Relaxed structures: In0.25Ga0.75P/Al0.8125Ga0.1875As0.125P0.875 on GaP(001)

Each layer is strained to the substrate's lattice, and an alloy is one quasirandom cell.

A superlattice of the two layers (Al19As4Ga22In7P44), relaxed in r2SCAN:
96
Lattice="7.6863 0 0 0 7.6863 0 0 0 33.5545" pbc="T T T"
Ga 3.883 3.843 0.675
Ga 7.64 3.882 0.699
Ga 3.884 7.683 0.695
In 7.652 7.653 0.719
P 1.922 3.855 1.954
P 5.755 3.843 2.141
P 2.03 7.683 2.066
P 5.668 0.006 2.233
Ga 5.735 5.749 3.549
Ga 5.743 1.941 3.58
In 1.929 1.955 3.569
In 1.94 5.738 3.584
P 7.589 1.925 5.038
P 3.953 5.752 5.042
P 7.569 5.763 5.004
P 3.928 1.935 5.061
Ga 3.886 3.857 6.389
Ga 7.628 3.861 6.382
Ga 3.888 7.672 6.388
Ga 7.631 7.669 6.38
P 1.925 3.929 7.659
P 1.917 7.595 7.678
P 5.761 0.002 7.812
P 5.746 3.843 7.79
Ga 5.744 1.939 9.15
Ga 1.94 5.747 9.134
Ga 5.749 5.75 9.144
In 1.941 1.93 9.156
P 7.674 5.678 10.46
P 3.863 5.764 10.546
P 3.956 1.918 10.643
P 7.573 2.015 10.557
Ga 7.623 3.87 11.95
Ga 3.891 3.863 11.958
Ga 3.914 7.663 11.962
In 7.622 7.664 11.967
P 1.91 3.847 13.203
P 2.024 0.001 13.284
P 5.758 3.867 13.426
P 5.67 7.67 13.528
In 1.936 1.942 14.813
Ga 5.739 1.948 14.838
In 1.931 5.748 14.812
Ga 5.743 5.743 14.865
P 3.926 1.936 16.323
P 7.595 1.917 16.284
P 3.917 5.756 16.317
P 7.602 5.772 16.295
Al 0.012 3.843 17.629
Al 7.652 0.003 17.664
Ga 3.844 3.855 17.662
Al 3.874 7.681 17.662
P 1.922 3.85 19.012
P 1.926 7.68 18.998
As 5.778 3.845 19.088
P 5.758 7.677 19.071
Al 1.962 1.919 20.369
Al 1.923 5.768 20.401
Al 5.723 1.873 20.46
Ga 5.764 5.804 20.49
As 0.023 1.916 21.816
P 3.82 1.913 21.819
P 0.023 5.773 21.814
P 3.822 5.774 21.814
Ga 3.838 3.848 23.181
Al 0.005 3.885 23.214
Al 0.013 7.647 23.224
Al 3.834 7.684 23.192
P 1.928 3.849 24.572
P 5.76 3.849 24.565
P 1.93 7.679 24.57
P 5.76 7.68 24.562
Al 1.922 1.914 25.924
Al 5.769 1.92 25.931
Al 1.927 5.772 25.931
Al 5.764 5.766 25.938
P 0.011 1.911 27.304
P 3.838 1.904 27.288
P 0.012 5.773 27.303
P 3.838 5.785 27.284
Ga 3.805 3.853 28.605
Al 0.056 3.843 28.653
Al 0.012 7.683 28.698
Al 3.838 7.678 28.682
P 1.958 3.849 30.045
As 5.746 3.841 30.015
P 5.758 7.671 30.047
P 1.936 7.674 30.081
Al 1.996 1.933 31.418
Al 5.701 1.885 31.415
Ga 5.744 5.781 31.45
Al 1.95 5.746 31.456
As 7.678 2.01 32.752
P 7.675 5.68 32.763
P 3.864 1.91 32.863
P 3.866 5.771 32.862
